Relaxed structures: I4/mmm La2BiO2(101) on P63mc ZnO(11-20)

3 cells of La2BiO2(101) on 3 of ZnO(11-20), with [11-1] along [1-101]; the film is strained by +0.6% and −3.0% in the plane and +1.7% along its normal. The learned potential PET-MAD placed the film on the substrate, for up to three pairs of terminations. DFT then relaxed up to 6 Å on each side of the interface, with the rest of the substrate held and the rest of the film rigid, and the same atoms of each slab alone.

The interface (9 Bi, 18 La, 102 O and 84 Zn atoms), relaxed in r2SCAN+rVV10:
213
Lattice="5.2019 5.5981 0 -10.4037 5.5981 0 0 0 46.08" pbc="T T F"
O -4.56 4.628 6.759
O 0.642 4.628 6.759
O -7.161 6.578 6.757
O -1.959 6.578 6.757
O 3.242 6.578 6.757
O -4.56 10.227 6.759
Zn -0.137 0.711 7.002
Zn -7.939 4.895 7.005
Zn -2.737 4.895 7.005
Zn 2.465 4.895 7.005
Zn -5.339 6.309 7.002
Zn -0.137 6.309 7.002
Zn -2.601 1.911 8.327
Zn -5.202 3.692 8.326
Zn 0 3.692 8.326
Zn -7.803 7.509 8.327
Zn -2.601 7.509 8.327
Zn -5.202 9.29 8.326
O 0.631 1.844 8.378
O -1.97 3.761 8.377
O 3.232 3.761 8.377
O -4.571 7.442 8.378
O 0.631 7.442 8.378
O -1.97 9.359 8.377
Zn -0.009 0.916 10.008
Zn -7.811 4.683 10.01
O -4.584 4.651 9.976
Zn -2.61 4.683 10.01
O 0.618 4.651 9.976
Zn 2.592 4.683 10.01
O -7.186 6.548 9.975
Zn -5.211 6.514 10.008
O -1.984 6.548 9.975
Zn -0.009 6.514 10.008
O 3.218 6.548 9.975
O -4.584 10.249 9.976
Zn -2.599 1.866 11.597
O 0.627 1.866 11.597
Zn -5.2 3.732 11.597
O -1.974 3.732 11.597
Zn 0.002 3.732 11.597
O 3.228 3.732 11.597
Zn -7.801 7.464 11.597
O -4.574 7.464 11.597
Zn -2.599 7.464 11.597
O 0.627 7.464 11.597
Zn -5.2 9.33 11.597
O -1.974 9.33 11.597
Zn 0.002 0.933 13.213
Zn -7.801 4.665 13.213
O -4.574 4.665 13.213
Zn -2.599 4.665 13.213
O 0.627 4.665 13.213
Zn 2.603 4.665 13.213
O -7.175 6.531 13.213
Zn -5.2 6.531 13.213
O -1.974 6.531 13.213
Zn 0.002 6.531 13.213
O 3.228 6.531 13.213
O -4.574 10.263 13.213
Zn -2.599 1.866 14.829
O 0.627 1.866 14.829
Zn -5.2 3.732 14.829
O -1.974 3.732 14.829
Zn 0.002 3.732 14.829
O 3.228 3.732 14.829
Zn -7.801 7.464 14.829
O -4.574 7.464 14.829
Zn -2.599 7.464 14.829
O 0.627 7.464 14.829
Zn -5.2 9.33 14.829
O -1.974 9.33 14.829
Zn 0.002 0.933 16.445
Zn -7.801 4.665 16.445
O -4.574 4.665 16.445
Zn -2.599 4.665 16.445
O 0.627 4.665 16.445
Zn 2.603 4.665 16.445
O -7.175 6.531 16.445
Zn -5.2 6.531 16.445
O -1.974 6.531 16.445
Zn 0.002 6.531 16.445
O 3.228 6.531 16.445
O -4.574 10.263 16.445
Zn -2.599 1.866 18.061
O 0.627 1.866 18.061
Zn -5.2 3.732 18.061
O -1.974 3.732 18.061
Zn 0.002 3.732 18.061
O 3.228 3.732 18.061
Zn -7.801 7.464 18.061
O -4.574 7.464 18.061
Zn -2.599 7.464 18.061
O 0.627 7.464 18.061
Zn -5.2 9.33 18.061
O -1.974 9.33 18.061
Zn 0.002 0.933 19.677
Zn -7.801 4.665 19.677
O -4.574 4.665 19.677
Zn -2.599 4.665 19.677
O 0.627 4.665 19.677
Zn 2.603 4.665 19.677
O -7.175 6.531 19.677
Zn -5.2 6.531 19.677
O -1.974 6.531 19.677
Zn 0.002 6.531 19.677
O 3.228 6.531 19.677
O -4.574 10.263 19.677
Zn -2.599 1.866 21.294
O 0.627 1.866 21.294
Zn -5.2 3.732 21.294
O -1.974 3.732 21.294
Zn 0.002 3.732 21.294
O 3.228 3.732 21.294
Zn -7.801 7.464 21.294
O -4.574 7.464 21.294
Zn -2.599 7.464 21.294
O 0.627 7.464 21.294
Zn -5.2 9.33 21.294
O -1.974 9.33 21.294
Zn -0.003 0.92 22.879
Zn -2.598 4.648 22.909
Zn 2.621 4.639 22.937
Zn -7.816 4.692 22.875
O -4.571 4.689 22.892
O 0.646 4.666 22.892
O -7.172 6.548 22.925
O -1.977 6.516 22.893
Zn -0.002 6.519 22.89
O 3.232 6.51 22.904
Zn -5.194 6.551 22.923
O -4.591 10.245 22.942
Zn -5.251 3.724 24.443
Zn -2.609 1.842 24.493
O 0.629 1.844 24.508
O -1.954 3.704 24.533
Zn 0.022 3.723 24.472
Zn -7.795 7.468 24.537
Zn -2.63 7.486 24.453
O 0.63 7.488 24.482
Zn -5.225 9.317 24.54
O -2.023 9.353 24.503
O 3.212 3.742 24.612
O -4.61 7.446 24.614
Zn -0.051 0.883 26.042
O -1.903 6.533 26.017
Zn -7.908 4.64 26.113
O -4.594 4.664 26.055
Zn -2.623 4.719 26.078
O 0.694 4.707 26.062
Zn 0.066 6.565 26.115
O -7.265 6.508 26.209
Zn -5.284 6.472 26.215
O 3.187 6.522 26.177
Zn 2.641 4.617 26.315
O -4.689 10.188 26.31
Zn -2.502 2.23 27.523
Zn -5.285 3.707 27.547
Zn -0.149 3.802 27.488
Zn -2.725 7.31 27.537
Zn -5.392 8.847 27.576
O -2.066 9.13 27.606
O 0.324 1.952 27.675
Zn -8.1 7.451 27.711
O 0.736 7.511 27.691
O -1.992 4.102 27.831
O 3.178 3.636 28.012
O -4.57 7.178 28.01
O -8.402 6.217 29.273
La -0.41 0.424 29.477
O -2.017 1.93 29.478
O -5.239 4.127 29.475
La -7.523 4.185 29.845
La 0.96 7.627 30.035
La -1.058 3.778 30.864
La -4.37 5.779 30.873
La -7.792 7.756 30.978
O 0.278 1.937 31.159
O -3.269 3.737 31.323
O -6.615 5.769 31.318
Bi -4.886 9.294 32.197
Bi 2.235 5.379 32.299
Bi -1.493 7.327 32.287
O -1.197 3.408 33.173
O -4.648 5.288 33.214
O -8.13 7.163 33.208
La -0.014 1.447 33.597
La -6.939 5.183 33.638
La -3.505 3.302 33.678
La -0.355 4.994 34.884
La -3.823 6.86 34.884
La -7.291 8.726 34.884
O 0.809 2.988 35.163
O -2.659 4.854 35.163
O -6.127 6.72 35.163
Bi 2.662 6.48 36.442
Bi -0.806 8.346 36.442
Bi -4.274 10.212 36.442
O -0.636 4.46 37.148
O -4.104 6.326 37.148
O -7.572 8.192 37.148
La 0.508 2.433 37.507
La -2.96 4.298 37.507
La -6.428 6.165 37.507
La 3.483 3.819 39.033
La 0.015 5.685 39.033
La -3.453 7.551 39.033
O 1.235 3.792 39.243
O -2.232 5.658 39.243
O -5.7 7.524 39.243
Bi -2.153 1.605 39.377
Bi -5.621 3.471 39.377
Bi -9.089 5.337 39.377

The strained slab of I4/mmm La2BiO2(101) alone (9 Bi, 18 La and 18 O atoms), relaxed in r2SCAN+rVV10:
45
Lattice="5.2019 5.5981 0 -10.4037 5.5981 0 0 0 23.04" pbc="T T F"
O -1.821 2.294 6.529
O -5.289 4.16 6.529
O -8.757 6.027 6.529
La -0.593 0.422 6.951
La -4.061 2.288 6.951
La -7.528 4.154 6.951
La -0.98 3.862 8.191
La -4.448 5.728 8.191
La -7.916 7.594 8.191
O 0.192 1.884 8.484
O -3.276 3.75 8.484
O -6.744 5.616 8.484
Bi 2.061 5.396 9.249
Bi -1.407 7.262 9.249
Bi -4.875 9.128 9.249
O -1.266 3.331 10.405
O -4.734 5.197 10.405
O -8.202 7.063 10.405
La -0.1 1.344 10.87
La -3.568 3.21 10.87
La -7.035 5.076 10.87
La -0.396 4.961 12.03
La -3.864 6.827 12.03
La -7.332 8.693 12.03
O 0.769 2.955 12.308
O -2.699 4.821 12.308
O -6.167 6.687 12.308
Bi 2.621 6.447 13.587
Bi -0.847 8.313 13.587
Bi -4.314 10.179 13.587
O -0.676 4.427 14.294
O -4.144 6.293 14.294
O -7.612 8.159 14.294
La 0.467 2.4 14.652
La -3.001 4.266 14.652
La -6.468 6.131 14.652
La 3.442 3.786 16.179
La -0.026 5.652 16.179
La -3.494 7.518 16.179
O 1.195 3.759 16.388
O -2.273 5.625 16.388
O -5.741 7.491 16.388
Bi -2.193 1.572 16.522
Bi -5.661 3.438 16.522
Bi -9.129 5.304 16.522

The interface (9 Bi, 18 La, 102 O and 84 Zn atoms), relaxed in r2SCAN+rVV10:
213
Lattice="5.2019 5.5981 0 -10.4037 5.5981 0 0 0 48" pbc="T T F"
O -4.56 4.628 7.442
O 0.642 4.628 7.442
O -7.161 6.578 7.439
O -1.959 6.578 7.439
O 3.242 6.578 7.439
O -4.56 10.227 7.442
Zn -0.137 0.711 7.685
Zn -7.939 4.895 7.687
Zn -2.737 4.895 7.687
Zn 2.465 4.895 7.687
Zn -5.339 6.309 7.685
Zn -0.137 6.309 7.685
Zn -2.601 1.911 9.01
Zn -5.202 3.692 9.008
Zn 0 3.692 9.008
Zn -7.803 7.509 9.01
Zn -2.601 7.509 9.01
Zn -5.202 9.29 9.008
O 0.631 1.844 9.061
O -1.97 3.761 9.06
O 3.232 3.761 9.06
O -4.571 7.442 9.061
O 0.631 7.442 9.061
O -1.97 9.359 9.06
Zn -0.009 0.916 10.691
Zn -7.811 4.683 10.693
O -4.584 4.651 10.658
Zn -2.61 4.683 10.693
O 0.618 4.651 10.658
Zn 2.592 4.683 10.693
O -7.186 6.548 10.657
Zn -5.211 6.514 10.691
O -1.984 6.548 10.657
Zn -0.009 6.514 10.691
O 3.218 6.548 10.657
O -4.584 10.249 10.658
Zn -2.599 1.866 12.28
O 0.627 1.866 12.28
Zn -5.2 3.732 12.28
O -1.974 3.732 12.28
Zn 0.002 3.732 12.28
O 3.228 3.732 12.28
Zn -7.801 7.464 12.28
O -4.574 7.464 12.28
Zn -2.599 7.464 12.28
O 0.627 7.464 12.28
Zn -5.2 9.33 12.28
O -1.974 9.33 12.28
Zn 0.002 0.933 13.896
Zn -7.801 4.665 13.896
O -4.574 4.665 13.896
Zn -2.599 4.665 13.896
O 0.627 4.665 13.896
Zn 2.603 4.665 13.896
O -7.175 6.531 13.896
Zn -5.2 6.531 13.896
O -1.974 6.531 13.896
Zn 0.002 6.531 13.896
O 3.228 6.531 13.896
O -4.574 10.263 13.896
Zn -2.599 1.866 15.512
O 0.627 1.866 15.512
Zn -5.2 3.732 15.512
O -1.974 3.732 15.512
Zn 0.002 3.732 15.512
O 3.228 3.732 15.512
Zn -7.801 7.464 15.512
O -4.574 7.464 15.512
Zn -2.599 7.464 15.512
O 0.627 7.464 15.512
Zn -5.2 9.33 15.512
O -1.974 9.33 15.512
Zn 0.002 0.933 17.128
Zn -7.801 4.665 17.128
O -4.574 4.665 17.128
Zn -2.599 4.665 17.128
O 0.627 4.665 17.128
Zn 2.603 4.665 17.128
O -7.175 6.531 17.128
Zn -5.2 6.531 17.128
O -1.974 6.531 17.128
Zn 0.002 6.531 17.128
O 3.228 6.531 17.128
O -4.574 10.263 17.128
Zn -2.599 1.866 18.744
O 0.627 1.866 18.744
Zn -5.2 3.732 18.744
O -1.974 3.732 18.744
Zn 0.002 3.732 18.744
O 3.228 3.732 18.744
Zn -7.801 7.464 18.744
O -4.574 7.464 18.744
Zn -2.599 7.464 18.744
O 0.627 7.464 18.744
Zn -5.2 9.33 18.744
O -1.974 9.33 18.744
Zn 0.002 0.933 20.36
Zn -7.801 4.665 20.36
O -4.574 4.665 20.36
Zn -2.599 4.665 20.36
O 0.627 4.665 20.36
Zn 2.603 4.665 20.36
O -7.175 6.531 20.36
Zn -5.2 6.531 20.36
O -1.974 6.531 20.36
Zn 0.002 6.531 20.36
O 3.228 6.531 20.36
O -4.574 10.263 20.36
Zn -2.599 1.866 21.976
O 0.627 1.866 21.976
Zn -5.2 3.732 21.976
O -1.974 3.732 21.976
Zn 0.002 3.732 21.976
O 3.228 3.732 21.976
Zn -7.801 7.464 21.976
O -4.574 7.464 21.976
Zn -2.599 7.464 21.976
O 0.627 7.464 21.976
Zn -5.2 9.33 21.976
O -1.974 9.33 21.976
Zn -0.015 0.911 23.562
Zn -7.806 4.658 23.584
O -4.577 4.662 23.591
Zn -2.609 4.66 23.588
O 0.633 4.676 23.581
Zn 2.608 4.687 23.576
O -7.172 6.518 23.567
Zn -5.197 6.528 23.602
O -1.973 6.523 23.597
Zn -0.002 6.54 23.577
O 3.216 6.551 23.613
O -4.581 10.251 23.6
Zn -0.01 3.707 25.141
Zn -7.82 7.476 25.149
O 0.604 1.843 25.174
O -1.974 3.736 25.206
O 3.222 3.738 25.177
Zn -5.2 3.761 25.228
O -4.551 7.444 25.215
Zn -2.592 7.453 25.214
O 0.632 7.484 25.179
Zn -5.204 9.284 25.203
O -1.969 9.313 25.184
Zn -2.596 1.869 25.26
Zn -0.086 0.814 26.735
Zn -7.762 4.752 26.748
Zn -0.012 6.528 26.73
O -7.063 6.578 26.702
O 0.581 4.646 26.817
Zn 2.566 4.587 26.819
O -4.57 4.685 26.836
Zn -2.627 4.667 26.834
O -4.546 10.208 26.822
O -1.979 6.537 26.885
O 3.143 6.458 26.884
Zn -5.096 6.576 26.922
Zn -0.202 3.412 28.066
O 0.694 1.757 28.205
O -2.095 3.467 28.286
Zn -7.793 7.392 28.293
Zn -2.39 7.805 28.336
O 3.262 3.653 28.37
O -7.036 4.036 28.375
O 0.417 7.411 28.411
Zn -5.146 9.34 28.447
Zn -5.115 3.8 28.522
O -4.334 7.538 28.46
Zn -2.793 1.62 28.579
La -0.28 6.046 30.235
O 2.091 6.03 30.255
Bi -7.113 5.783 30.353
O -1.884 7.633 30.395
Bi -3.124 4.188 30.504
O -5.151 9.481 30.478
Bi 0.048 2.426 30.708
La 2.946 3.906 30.699
La -4.154 7.357 30.863
La -1.076 8.914 32.285
La -2.711 1.538 32.374
La -4.495 10.781 32.355
O 0.13 6.896 32.478
O 3.571 5.074 32.678
O -3.388 8.73 32.695
Bi -6.756 6.805 33.503
Bi -3.382 4.953 33.61
Bi 0.253 3.069 33.721
O -1.359 8.366 34.624
O 2.079 6.508 34.663
O -4.839 10.221 34.681
La 3.251 4.494 34.942
La -0.218 6.368 34.858
La -3.687 8.209 34.954
La -2.264 2.498 36.143
La -5.731 4.364 36.143
La -9.199 6.23 36.143
O 4.102 6.096 36.589
O 0.634 7.962 36.589
O -2.834 9.828 36.589
Bi 0.819 4.109 37.939
Bi -2.649 5.975 37.939
Bi -6.117 7.841 37.939
O -2.535 1.99 38.529
O -6.003 3.856 38.529
O -9.47 5.722 38.529
La 3.833 5.599 38.821
La 0.365 7.465 38.821
La -3.103 9.331 38.821
La -1.781 3.395 40.093
La -5.249 5.261 40.093
La -8.717 7.127 40.093
O -0.548 1.529 40.529
O -4.016 3.395 40.529
O -7.484 5.261 40.529

The strained slab of I4/mmm La2BiO2(101) alone (9 Bi, 18 La and 18 O atoms), relaxed in r2SCAN+rVV10:
45
Lattice="5.2019 5.5981 0 -10.4037 5.5981 0 0 0 24" pbc="T T F"
Bi 0.137 1.816 6.498
Bi -7.613 6.015 6.544
Bi -3.708 4.014 6.992
O 1.544 5.585 7.125
O -1.947 7.315 7.183
O -5.376 9.176 7.178
La 2.813 3.721 7.26
La -0.676 5.451 7.404
La -4.22 7.297 7.397
La 2.363 6.962 8.789
La -1.197 8.793 8.778
La -4.625 10.627 8.85
O 3.47 4.943 9.206
O 0.014 6.787 9.209
O -3.495 8.596 9.236
Bi -3.278 4.773 9.997
Bi 0.338 2.869 10.095
Bi -6.86 6.727 10.083
O 2.058 6.461 11.172
O -1.42 8.299 11.181
O -4.899 10.128 11.222
La 3.195 4.426 11.48
La -0.247 6.292 11.463
La -3.74 8.14 11.501
La -2.3 2.425 12.664
La -5.768 4.29 12.664
La -9.236 6.157 12.664
O 4.066 6.023 13.11
O 0.598 7.889 13.11
O -2.87 9.755 13.11
Bi 0.783 4.036 14.46
Bi -2.685 5.902 14.46
Bi -6.153 7.768 14.46
O -2.571 1.916 15.05
O -6.039 3.782 15.05
O -9.507 5.648 15.05
La 3.796 5.526 15.342
La 0.328 7.392 15.342
La -3.139 9.258 15.342
La -1.817 3.322 16.613
La -5.285 5.188 16.613
La -8.753 7.054 16.613
O -0.585 1.456 17.05
O -4.053 3.322 17.05
O -7.521 5.188 17.05
